Relaxed structures from a DFT study of Co on Cu's site at the extrinsic stacking fault on (111) in Cu (Fm-3m)

They can include metastable forms and reference structures, such as a clean host or a free molecule. Learned potentials proposed many of the starting structures, and made any amorphous part.

A guest at one site (CoCu155, net moment 1.9 μB), relaxed in r2SCAN:
156
Lattice="7.5852 -4.3793 0 0 8.7586 0 0 0 26.8477" pbc="T T T"
Cu 5.057 -2.92 2.059
Cu 7.583 -2.92 2.059
Cu 3.794 -0.732 2.059
Cu 6.321 -0.73 2.059
Co 2.528 1.46 2.059
Cu 5.059 1.46 2.059
Cu 6.321 3.649 2.059
Cu 1.263 3.651 2.059
Cu 3.794 3.651 2.059
Cu 0 5.839 2.059
Cu 2.528 5.839 2.059
Cu 1.263 8.027 2.059
Cu 2.528 -1.458 4.122
Cu 5.058 -1.461 4.124
Cu 1.263 0.729 4.125
Cu 3.794 0.729 4.125
Cu 6.323 0.729 4.124
Cu 0.001 2.919 4.122
Cu 2.528 2.921 4.125
Cu 5.055 2.919 4.122
Cu 7.584 2.919 4.124
Cu 1.264 5.111 4.124
Cu 3.793 5.111 4.124
Cu 6.319 5.108 4.124
Cu 3.792 -2.189 6.188
Cu 6.321 -2.19 6.188
Cu 2.528 -0.001 6.189
Cu 5.058 0 6.189
Cu 1.264 2.19 6.189
Cu 3.793 2.19 6.189
Cu 6.321 2.19 6.188
Cu 0 4.379 6.188
Cu 2.528 4.38 6.189
Cu 5.057 4.379 6.188
Cu 7.584 4.379 6.189
Cu 1.264 6.569 6.188
Cu 5.057 -2.92 8.251
Cu 1.264 -0.73 8.251
Cu 3.793 -0.73 8.251
Cu 6.322 -0.73 8.252
Cu 0 1.46 8.251
Cu 2.528 1.46 8.251
Cu 5.057 1.46 8.251
Cu 1.264 3.65 8.251
Cu 3.793 3.65 8.251
Cu 6.32 3.649 8.252
Cu 0 5.839 8.251
Cu 2.528 5.84 8.252
Cu 6.321 -3.649 10.32
Cu 2.528 -1.459 10.32
Cu 5.057 -1.46 10.32
Cu 1.264 0.73 10.32
Cu 3.793 0.73 10.32
Cu 6.321 0.73 10.32
Cu 0 2.919 10.32
Cu 2.528 2.92 10.32
Cu 5.056 2.919 10.32
Cu 1.264 5.109 10.32
Cu 3.793 5.109 10.32
Cu 0 7.299 10.32
Cu 5.057 -2.92 12.387
Cu 1.264 -0.73 12.387
Cu 3.793 -0.73 12.387
Cu 6.321 -0.73 12.387
Cu 0 1.46 12.387
Cu 2.528 1.46 12.386
Cu 5.057 1.46 12.387
Cu 1.264 3.649 12.387
Cu 3.793 3.649 12.387
Cu 6.321 3.649 12.387
Cu 0 5.839 12.387
Cu 2.528 5.839 12.387
Cu 3.793 -2.19 14.454
Cu 6.321 -2.19 14.454
Cu 0 0 14.454
Cu 2.528 0 14.454
Cu 5.057 0 14.454
Cu 1.264 2.19 14.454
Cu 3.792 2.19 14.454
Cu 6.321 2.19 14.454
Cu 0 4.379 14.454
Cu 2.528 4.379 14.454
Cu 5.057 4.379 14.454
Cu 1.264 6.569 14.454
Cu 5.057 -2.92 16.523
Cu 1.264 -0.73 16.523
Cu 3.793 -0.73 16.523
Cu 6.321 -0.73 16.523
Cu 0 1.46 16.523
Cu 2.528 1.46 16.523
Cu 5.057 1.46 16.523
Cu 1.264 3.649 16.523
Cu 3.793 3.649 16.523
Cu 6.321 3.649 16.523
Cu 0 5.839 16.523
Cu 2.528 5.839 16.523
Cu 6.321 -3.65 18.586
Cu 2.528 -1.46 18.585
Cu 5.057 -1.46 18.586
Cu 1.264 0.73 18.586
Cu 3.793 0.73 18.586
Cu 6.321 0.73 18.586
Cu 0 2.92 18.585
Cu 2.528 2.92 18.586
Cu 5.057 2.92 18.585
Cu 1.264 5.109 18.586
Cu 3.792 5.109 18.586
Cu 0 7.299 18.586
Cu 3.793 -2.19 20.649
Cu 6.321 -2.19 20.649
Cu 0 0 20.649
Cu 2.528 0 20.649
Cu 5.056 0 20.649
Cu 1.264 2.19 20.649
Cu 3.793 2.19 20.649
Cu 6.321 2.189 20.649
Cu 0 4.379 20.649
Cu 2.528 4.379 20.649
Cu 5.057 4.379 20.649
Cu 1.264 6.569 20.649
Cu 5.057 -2.92 22.713
Cu 1.264 -0.73 22.713
Cu 3.793 -0.73 22.713
Cu 6.32 -0.73 22.712
Cu 0 1.46 22.713
Cu 2.528 1.46 22.713
Cu 5.057 1.46 22.713
Cu 1.264 3.65 22.713
Cu 3.793 3.65 22.713
Cu 6.322 3.65 22.712
Cu 0 5.839 22.713
Cu 2.528 5.838 22.712
Cu 6.321 -3.649 24.777
Cu 5.057 -1.46 24.777
Cu 7.584 -1.459 24.777
Cu 1.264 0.73 24.776
Cu 3.793 0.73 24.776
Cu 6.321 0.73 24.777
Cu 2.528 2.92 24.776
Cu 5.058 2.92 24.777
Cu 1.264 5.109 24.777
Cu 3.792 5.109 24.777
Cu 0 7.299 24.777
Cu 2.528 7.298 24.777
Cu 6.319 -2.189 26.841
Cu 0.002 0.001 26.843
Cu 2.528 -0.001 26.84
Cu 5.055 0.001 26.843
Cu 7.584 0.001 26.841
Cu 1.263 2.19 26.84
Cu 3.794 2.19 26.84
Cu 6.323 2.191 26.841
Cu 2.528 4.378 26.843
Cu 5.058 4.38 26.841
Cu 1.264 6.567 26.841
Cu 3.793 6.567 26.841

A guest at one site (CoCu155, net moment 1.9 μB), relaxed in r2SCAN:
156
Lattice="7.5852 -4.3793 0 0 8.7586 0 0 0 26.8477" pbc="T T T"
Cu 5.057 -2.92 2.059
Cu 1.264 -0.73 2.058
Cu 3.793 -0.73 2.058
Cu 6.321 -0.73 2.059
Cu 0 1.46 2.058
Cu 2.528 1.46 2.059
Cu 5.057 1.46 2.058
Cu 1.264 3.649 2.058
Cu 3.793 3.649 2.058
Cu 6.321 3.649 2.059
Cu 0 5.839 2.059
Cu 2.528 5.839 2.059
Cu 6.321 -3.649 4.122
Cu 2.528 -1.46 4.122
Cu 5.056 -1.46 4.122
Cu 1.264 0.73 4.122
Cu 3.793 0.73 4.122
Cu 6.321 0.73 4.122
Cu 0 2.919 4.122
Cu 2.528 2.92 4.122
Cu 5.057 2.919 4.122
Cu 1.264 5.109 4.122
Cu 3.793 5.109 4.122
Cu 0 7.299 4.122
Cu 3.793 -2.19 6.186
Cu 6.321 -2.189 6.186
Cu 0 0 6.186
Cu 2.528 0 6.185
Cu 5.057 0 6.186
Cu 1.264 2.19 6.185
Cu 3.793 2.19 6.185
Cu 6.321 2.19 6.186
Cu 0 4.38 6.186
Cu 2.528 4.379 6.186
Cu 5.057 4.38 6.186
Cu 1.264 6.568 6.186
Cu 5.057 -2.92 8.249
Cu 1.264 -0.73 8.248
Cu 3.793 -0.73 8.248
Cu -0.001 1.46 8.248
Cu 2.528 1.46 8.247
Cu 5.057 1.46 8.248
Cu 1.264 3.65 8.248
Cu 3.793 3.65 8.248
Cu 0 5.839 8.249
Cu 6.321 -0.73 8.25
Cu 6.321 3.65 8.25
Cu 2.528 5.839 8.25
Cu 2.528 -1.459 10.32
Cu 5.058 -1.461 10.318
Cu 1.263 0.729 10.316
Cu 3.794 0.729 10.316
Cu 6.322 0.729 10.318
Cu 0.001 2.919 10.32
Cu 2.528 2.921 10.316
Cu 5.056 2.919 10.32
Cu 7.584 2.919 10.318
Cu 1.264 5.11 10.318
Cu 3.793 5.11 10.318
Cu 6.32 5.109 10.318
Cu 5.057 -2.92 12.387
Cu 7.583 -2.92 12.387
Cu 3.793 -0.731 12.387
Cu 6.321 -0.73 12.387
Co 2.528 1.46 12.387
Cu 5.059 1.46 12.387
Cu 6.321 3.649 12.387
Cu 1.263 3.651 12.387
Cu 3.793 3.651 12.387
Cu 0 5.839 12.387
Cu 2.528 5.839 12.387
Cu 1.263 8.027 12.387
Cu 6.32 -2.189 14.455
Cu 0.001 0.001 14.453
Cu 2.528 -0.002 14.457
Cu 5.056 0.001 14.453
Cu 7.584 0.001 14.455
Cu 1.263 2.191 14.457
Cu 3.794 2.191 14.457
Cu 6.322 2.19 14.455
Cu 2.528 4.378 14.453
Cu 5.058 4.38 14.455
Cu 1.264 6.568 14.455
Cu 3.793 6.568 14.455
Cu 5.057 -2.92 16.524
Cu 1.264 -0.73 16.525
Cu 3.793 -0.73 16.525
Cu 6.321 -0.73 16.523
Cu -0.001 1.46 16.525
Cu 2.528 1.46 16.526
Cu 5.057 1.46 16.525
Cu 6.321 3.649 16.523
Cu 1.264 3.65 16.525
Cu 3.793 3.65 16.525
Cu 0 5.839 16.524
Cu 2.528 5.839 16.523
Cu 6.321 -3.65 18.587
Cu 2.528 -1.46 18.587
Cu 5.057 -1.46 18.587
Cu 1.264 0.73 18.588
Cu 3.793 0.73 18.588
Cu 6.321 0.73 18.587
Cu 0 2.92 18.587
Cu 2.528 2.92 18.588
Cu 5.057 2.92 18.587
Cu 1.264 5.11 18.587
Cu 3.793 5.11 18.587
Cu 0 7.299 18.587
Cu 3.793 -2.189 20.651
Cu 6.321 -2.19 20.651
Cu 0 0 20.651
Cu 2.528 0 20.651
Cu 5.057 0 20.651
Cu 1.264 2.19 20.651
Cu 3.793 2.19 20.651
Cu 6.321 2.189 20.651
Cu 0 4.379 20.651
Cu 2.528 4.379 20.651
Cu 5.056 4.379 20.651
Cu 1.264 6.569 20.651
Cu 5.057 -2.92 22.715
Cu 1.264 -0.73 22.715
Cu 3.793 -0.73 22.715
Cu 6.321 -0.73 22.714
Cu 0 1.46 22.715
Cu 2.528 1.46 22.714
Cu 5.057 1.46 22.715
Cu 1.264 3.649 22.715
Cu 3.793 3.649 22.715
Cu 6.321 3.649 22.714
Cu 0 5.839 22.715
Cu 2.528 5.839 22.714
Cu 6.321 -3.649 24.779
Cu 2.528 -1.459 24.779
Cu 5.057 -1.46 24.779
Cu 1.264 0.73 24.778
Cu 3.793 0.73 24.778
Cu 6.321 0.73 24.779
Cu 0 2.919 24.779
Cu 2.528 2.919 24.778
Cu 5.056 2.919 24.779
Cu 1.264 5.109 24.779
Cu 3.793 5.109 24.779
Cu 0 7.299 24.779
Cu 3.793 -2.19 26.842
Cu 6.321 -2.19 26.842
Cu 0 0 26.842
Cu 2.528 0 26.843
Cu 5.056 0 26.842
Cu 1.264 2.19 26.843
Cu 3.793 2.19 26.843
Cu 6.321 2.19 26.842
Cu 0 4.379 26.842
Cu 2.528 4.379 26.842
Cu 5.057 4.379 26.842
Cu 1.264 6.569 26.842

A guest at one site (CoCu155, net moment 1.9 μB), relaxed in r2SCAN:
156
Lattice="7.5852 -4.3793 0 0 8.7586 0 0 0 26.8477" pbc="T T T"
Cu 5.057 -2.92 2.058
Cu 1.264 -0.73 2.057
Cu 3.792 -0.73 2.058
Cu 6.321 -0.73 2.058
Cu 0 1.46 2.057
Cu 2.529 1.46 2.057
Cu 5.057 1.46 2.058
Cu 1.264 3.649 2.058
Cu 3.793 3.65 2.058
Cu 6.321 3.65 2.058
Cu 0 5.839 2.058
Cu 2.529 5.839 2.058
Cu 6.32 -3.649 4.121
Cu 2.528 -1.46 4.121
Cu 5.056 -1.459 4.12
Cu 1.264 0.73 4.119
Cu 3.793 0.73 4.121
Cu 6.321 0.73 4.122
Cu -0.001 2.92 4.121
Cu 2.529 2.92 4.121
Cu 5.058 2.92 4.12
Cu 1.264 5.108 4.12
Cu 3.793 5.109 4.122
Cu 0 7.298 4.121
Cu 3.792 -2.189 6.186
Cu 6.319 -2.189 6.184
Cu 2.529 0 6.181
Cu 5.056 0 6.186
Cu 1.264 2.191 6.181
Cu 3.794 2.191 6.184
Cu 6.321 2.19 6.186
Cu 0 4.379 6.186
Cu 2.528 4.379 6.186
Cu 5.057 4.379 6.186
Cu 7.584 4.379 6.181
Cu 1.264 6.567 6.184
Cu 5.054 -2.918 8.248
Cu 7.583 -2.918 8.241
Cu 6.318 -0.729 8.248
Cu 2.531 1.461 8.241
Cu 5.059 1.462 8.248
Cu 3.795 3.651 8.248
Cu 0 5.836 8.248
Cu 2.528 5.836 8.248
Cu 1.264 8.026 8.241
Cu 3.79 -0.728 8.252
Cu 1.264 3.646 8.252
Cu 6.324 3.651 8.252
Cu 6.321 -3.646 10.319
Cu 5.054 -1.458 10.319
Cu 7.583 -1.462 10.319
Co 1.264 0.73 10.294
Cu 3.792 0.733 10.319
Cu 6.321 0.73 10.319
Cu 2.531 2.918 10.319
Cu 5.059 2.921 10.319
Cu 1.264 5.106 10.319
Cu 3.793 5.109 10.319
Cu 0.003 7.298 10.319
Cu 2.526 7.298 10.319
Cu 5.057 -2.919 12.386
Cu 1.264 -0.729 12.396
Cu 3.79 -0.728 12.387
Cu 6.32 -0.731 12.386
Cu 0.001 1.459 12.396
Cu 2.527 1.459 12.396
Cu 5.056 1.461 12.386
Cu 1.264 3.647 12.387
Cu 3.793 3.649 12.386
Cu 6.323 3.651 12.387
Cu 0.001 5.839 12.386
Cu 2.527 5.839 12.386
Cu 3.792 -2.189 14.454
Cu 6.319 -2.189 14.459
Cu -0.001 0 14.462
Cu 2.529 0 14.462
Cu 5.056 0 14.454
Cu 1.264 2.19 14.462
Cu 3.794 2.191 14.459
Cu 6.321 2.19 14.454
Cu 0 4.379 14.454
Cu 2.528 4.379 14.454
Cu 5.057 4.38 14.454
Cu 1.264 6.567 14.459
Cu 1.264 -0.73 16.527
Cu 3.794 -0.731 16.526
Cu 6.321 -0.729 16.524
Cu 0 1.46 16.527
Cu 2.529 1.46 16.527
Cu 5.058 1.459 16.524
Cu 7.584 1.459 16.524
Cu 6.319 3.649 16.526
Cu 1.264 3.651 16.526
Cu 3.793 3.65 16.524
Cu 2.529 5.839 16.524
Cu 5.056 5.839 16.524
Cu 6.321 -3.65 18.588
Cu 2.529 -1.46 18.588
Cu 5.058 -1.46 18.587
Cu 1.264 0.73 18.588
Cu 3.793 0.73 18.588
Cu 6.321 0.73 18.588
Cu 0 2.92 18.588
Cu 2.528 2.92 18.588
Cu 5.056 2.919 18.587
Cu 1.264 5.11 18.587
Cu 3.793 5.109 18.588
Cu 0 7.299 18.588
Cu 3.793 -2.19 20.651
Cu 6.321 -2.19 20.652
Cu 0 0 20.651
Cu 2.529 0 20.651
Cu 5.057 0 20.651
Cu 1.264 2.19 20.651
Cu 3.792 2.19 20.652
Cu 6.321 2.19 20.651
Cu 0 4.379 20.651
Cu 2.528 4.379 20.651
Cu 5.057 4.379 20.651
Cu 1.264 6.569 20.652
Cu 5.057 -2.92 22.714
Cu 1.264 -0.73 22.714
Cu 3.792 -0.73 22.714
Cu 6.321 -0.73 22.714
Cu 0 1.46 22.714
Cu 2.528 1.46 22.714
Cu 5.057 1.46 22.714
Cu 1.264 3.649 22.714
Cu 3.792 3.65 22.714
Cu 6.321 3.649 22.714
Cu 0 5.839 22.714
Cu 2.529 5.839 22.714
Cu 6.321 -3.649 24.778
Cu 2.528 -1.46 24.778
Cu 5.057 -1.46 24.778
Cu 1.264 0.73 24.778
Cu 3.793 0.73 24.778
Cu 6.321 0.73 24.779
Cu 0 2.919 24.778
Cu 2.528 2.919 24.778
Cu 5.057 2.92 24.778
Cu 1.264 5.109 24.778
Cu 3.793 5.109 24.779
Cu 0 7.299 24.778
Cu 3.793 -2.189 26.842
Cu 6.321 -2.19 26.841
Cu 0 0 26.842
Cu 2.528 0 26.842
Cu 5.057 0 26.842
Cu 1.264 2.19 26.842
Cu 3.793 2.19 26.841
Cu 6.321 2.19 26.842
Cu 0 4.379 26.842
Cu 2.528 4.379 26.842
Cu 5.057 4.379 26.842
Cu 1.264 6.569 26.841

A guest at one site (CoCu155, net moment 1.9 μB), relaxed in r2SCAN:
156
Lattice="7.5852 -4.3793 0 0 8.7586 0 0 0 26.8477" pbc="T T T"
Cu 5.057 -2.92 2.058
Cu 1.264 -0.73 2.058
Cu 3.793 -0.73 2.058
Cu 6.32 -0.73 2.057
Cu 0 1.46 2.058
Cu 2.528 1.46 2.058
Cu 5.057 1.46 2.058
Cu 1.264 3.65 2.058
Cu 3.793 3.65 2.058
Cu 6.322 3.65 2.057
Cu 0 5.839 2.058
Cu 2.528 5.838 2.057
Cu 6.321 -3.649 4.122
Cu 5.057 -1.46 4.122
Cu 7.584 -1.459 4.121
Cu 1.264 0.73 4.12
Cu 3.793 0.73 4.12
Cu 6.321 0.73 4.122
Cu 2.528 2.92 4.12
Cu 5.058 2.92 4.121
Cu 1.264 5.109 4.122
Cu 3.792 5.109 4.122
Cu 0 7.299 4.122
Cu 2.528 7.298 4.121
Cu 6.319 -2.189 6.186
Cu 0.001 0.001 6.188
Cu 2.528 -0.001 6.184
Cu 5.055 0.001 6.188
Cu 7.584 0.001 6.186
Cu 1.263 2.19 6.184
Cu 3.794 2.19 6.184
Cu 6.323 2.191 6.186
Cu 2.528 4.378 6.188
Cu 5.058 4.38 6.186
Cu 1.264 6.567 6.186
Cu 3.793 6.567 6.186
Cu 7.583 -2.919 8.25
Cu 3.794 -0.732 8.25
Cu 5.059 1.46 8.25
Cu 1.263 3.651 8.25
Cu 3.794 3.651 8.25
Cu 1.263 8.027 8.25
Cu 5.057 -2.92 8.25
Cu 6.321 -0.73 8.25
Co 2.528 1.46 8.251
Cu 6.321 3.649 8.25
Cu 0 5.839 8.25
Cu 2.528 5.839 8.25
Cu 2.528 -1.459 10.318
Cu 5.058 -1.461 10.321
Cu 1.263 0.729 10.322
Cu 3.794 0.729 10.322
Cu 6.322 0.729 10.321
Cu 0.001 2.919 10.318
Cu 2.528 2.921 10.322
Cu 5.056 2.919 10.318
Cu 7.584 2.919 10.321
Cu 1.264 5.111 10.321
Cu 3.793 5.111 10.321
Cu 6.32 5.109 10.321
Cu 5.057 -2.92 12.387
Cu 1.264 -0.73 12.389
Cu 3.793 -0.73 12.389
Cu 6.321 -0.73 12.386
Cu -0.001 1.46 12.389
Cu 2.528 1.46 12.389
Cu 5.057 1.46 12.389
Cu 1.264 3.65 12.389
Cu 3.793 3.65 12.389
Cu 6.321 3.649 12.386
Cu 0 5.839 12.387
Cu 2.528 5.839 12.386
Cu 3.792 -2.19 14.455
Cu 6.321 -2.189 14.455
Cu 0 0 14.455
Cu 2.528 0 14.455
Cu 5.057 0 14.455
Cu 1.264 2.19 14.455
Cu 3.793 2.19 14.455
Cu 6.321 2.19 14.455
Cu 0 4.379 14.455
Cu 2.528 4.379 14.455
Cu 5.057 4.379 14.455
Cu 1.264 6.568 14.455
Cu 5.057 -2.92 16.524
Cu 1.264 -0.73 16.524
Cu 3.793 -0.73 16.524
Cu 6.321 -0.73 16.524
Cu 0 1.46 16.524
Cu 2.528 1.46 16.524
Cu 5.057 1.46 16.524
Cu 1.264 3.649 16.524
Cu 3.793 3.649 16.524
Cu 6.321 3.649 16.524
Cu 0 5.839 16.524
Cu 2.528 5.839 16.524
Cu 6.321 -3.649 18.586
Cu 2.528 -1.46 18.587
Cu 5.057 -1.46 18.586
Cu 1.264 0.73 18.586
Cu 3.793 0.73 18.586
Cu 6.321 0.73 18.586
Cu 0 2.92 18.587
Cu 2.528 2.92 18.586
Cu 5.057 2.92 18.587
Cu 1.264 5.109 18.586
Cu 3.793 5.109 18.586
Cu 0 7.299 18.586
Cu 3.793 -2.19 20.65
Cu 6.321 -2.19 20.65
Cu 0 0 20.65
Cu 2.528 0 20.65
Cu 5.057 0 20.65
Cu 1.264 2.19 20.65
Cu 3.793 2.19 20.65
Cu 6.321 2.19 20.65
Cu 0 4.379 20.65
Cu 2.528 4.379 20.65
Cu 5.057 4.379 20.65
Cu 1.264 6.569 20.65
Cu 5.057 -2.92 22.714
Cu 1.264 -0.73 22.714
Cu 3.793 -0.73 22.714
Cu 6.321 -0.73 22.713
Cu 0 1.46 22.714
Cu 2.528 1.46 22.714
Cu 5.057 1.46 22.714
Cu 1.264 3.649 22.714
Cu 3.793 3.649 22.714
Cu 6.321 3.649 22.713
Cu 0 5.839 22.714
Cu 2.528 5.839 22.713
Cu 6.321 -3.65 24.778
Cu 2.528 -1.46 24.778
Cu 5.057 -1.46 24.778
Cu 1.264 0.73 24.778
Cu 3.793 0.73 24.778
Cu 6.321 0.73 24.778
Cu 0 2.92 24.778
Cu 2.528 2.92 24.778
Cu 5.057 2.92 24.778
Cu 1.264 5.109 24.778
Cu 3.792 5.109 24.778
Cu 0 7.299 24.778
Cu 3.793 -2.19 26.842
Cu 6.321 -2.19 26.842
Cu 0 0 26.842
Cu 2.528 0 26.842
Cu 5.056 0 26.842
Cu 1.264 2.19 26.842
Cu 3.793 2.19 26.842
Cu 6.321 2.19 26.842
Cu 0 4.379 26.842
Cu 2.528 4.379 26.842
Cu 5.057 4.379 26.842
Cu 1.264 6.569 26.842

A guest at one site (CoCu155, net moment 1.9 μB), relaxed in r2SCAN:
156
Lattice="7.5852 -4.3793 0 0 8.7586 0 0 0 26.8477" pbc="T T T"
Cu 5.058 -2.92 2.058
Cu 1.265 -0.731 2.062
Cu 3.794 -0.731 2.061
Cu 6.321 -0.728 2.061
Cu 0 1.461 2.062
Cu 2.527 1.459 2.058
Cu 5.055 1.459 2.061
Cu 3.791 3.648 2.061
Cu 6.32 3.649 2.062
Cu 1.264 3.651 2.061
Cu 0 5.841 2.058
Cu 2.53 5.838 2.061
Cu 6.32 -3.649 4.125
Cu 2.529 -1.46 4.124
Cu 5.057 -1.46 4.124
Cu 1.265 0.73 4.125
Cu 3.792 0.73 4.124
Cu 6.321 0.73 4.124
Cu 0 2.921 4.124
Cu 2.528 2.919 4.124
Cu 5.056 2.919 4.124
Cu 1.264 5.109 4.124
Cu 3.793 5.109 4.124
Cu 0 7.298 4.125
Cu 3.793 -2.19 6.189
Cu 6.321 -2.189 6.188
Cu 0 0 6.188
Cu 2.529 0 6.188
Cu 5.057 0 6.188
Cu 1.264 2.19 6.188
Cu 3.792 2.189 6.189
Cu 6.321 2.19 6.188
Cu 0 4.38 6.189
Cu 2.528 4.379 6.188
Cu 5.057 4.379 6.188
Cu 1.265 6.569 6.188
Cu 5.057 -2.92 8.251
Cu 1.264 -0.73 8.251
Cu 3.793 -0.73 8.251
Cu 6.321 -0.73 8.251
Cu 0 1.46 8.251
Cu 2.528 1.46 8.251
Cu 5.057 1.46 8.251
Cu 1.264 3.649 8.251
Cu 3.793 3.65 8.251
Cu 6.321 3.649 8.251
Cu 0 5.839 8.251
Cu 2.528 5.839 8.251
Cu 6.321 -3.649 10.32
Cu 2.529 -1.46 10.32
Cu 5.057 -1.46 10.319
Cu 1.264 0.73 10.32
Cu 3.793 0.73 10.319
Cu 6.321 0.73 10.319
Cu 0 2.92 10.32
Cu 2.529 2.919 10.319
Cu 5.057 2.919 10.32
Cu 1.264 5.109 10.319
Cu 3.793 5.109 10.319
Cu 0 7.299 10.32
Cu 5.057 -2.92 12.387
Cu 1.264 -0.73 12.387
Cu 3.793 -0.73 12.387
Cu 6.321 -0.73 12.387
Cu 0 1.46 12.387
Cu 2.528 1.46 12.387
Cu 5.057 1.46 12.387
Cu 1.264 3.649 12.387
Cu 3.792 3.65 12.387
Cu 6.321 3.649 12.387
Cu 0 5.839 12.387
Cu 2.528 5.839 12.387
Cu 3.792 -2.19 14.453
Cu 6.321 -2.19 14.454
Cu 0 0 14.454
Cu 2.528 0 14.454
Cu 5.057 0 14.454
Cu 1.264 2.19 14.454
Cu 3.793 2.19 14.453
Cu 6.321 2.19 14.454
Cu 0 4.379 14.453
Cu 2.528 4.379 14.454
Cu 5.057 4.379 14.454
Cu 1.264 6.569 14.454
Cu 5.057 -2.919 16.523
Cu 1.264 -0.73 16.523
Cu 3.793 -0.73 16.523
Cu 6.321 -0.73 16.523
Cu 0 1.46 16.523
Cu 2.528 1.46 16.523
Cu 5.057 1.46 16.523
Cu 1.264 3.65 16.523
Cu 3.793 3.649 16.523
Cu 6.321 3.649 16.523
Cu 0 5.839 16.523
Cu 2.529 5.839 16.523
Cu 6.321 -3.649 18.585
Cu 2.528 -1.46 18.585
Cu 5.057 -1.46 18.585
Cu 1.264 0.73 18.585
Cu 3.793 0.73 18.585
Cu 6.321 0.73 18.585
Cu 0 2.919 18.585
Cu 2.528 2.92 18.585
Cu 5.057 2.92 18.585
Cu 1.264 5.109 18.585
Cu 3.793 5.109 18.585
Cu 0 7.299 18.585
Cu 3.792 -2.189 20.649
Cu 6.321 -2.19 20.649
Cu 0 0 20.649
Cu 2.529 0 20.649
Cu 5.057 0 20.649
Cu 1.264 2.19 20.649
Cu 3.793 2.19 20.649
Cu 6.321 2.189 20.649
Cu 0 4.379 20.649
Cu 2.528 4.379 20.649
Cu 5.057 4.38 20.649
Cu 1.264 6.569 20.649
Cu 5.056 -2.919 22.712
Cu 1.265 -0.73 22.711
Cu 3.792 -0.73 22.713
Cu 6.321 -0.73 22.713
Cu 0 1.46 22.711
Cu 2.529 1.46 22.712
Cu 5.057 1.46 22.713
Cu 1.264 3.649 22.713
Cu 3.793 3.649 22.713
Cu 6.32 3.649 22.711
Cu 0 5.838 22.712
Cu 2.528 5.839 22.713
Cu 6.32 -3.649 24.776
Cu 2.527 -1.459 24.779
Cu 5.055 -1.459 24.777
Cu 1.265 0.731 24.776
Cu 3.794 0.731 24.777
Cu 6.321 0.728 24.777
Cu 0 2.918 24.779
Cu 2.53 2.921 24.777
Cu 5.058 2.92 24.779
Cu 1.264 5.107 24.777
Cu 3.791 5.11 24.777
Cu 0 7.297 24.776
Cu 3.793 -2.19 26.842
Cu 6.32 -2.188 26.842
Co 0 0 26.843
Cu 2.531 0 26.842
Cu 5.057 0 26.842
Cu 1.265 2.192 26.842
Cu 3.793 2.19 26.842
Cu 6.32 2.188 26.842
Cu 0 4.379 26.842
Cu 2.528 4.379 26.842
Cu 5.055 4.379 26.842
Cu 1.265 6.567 26.842
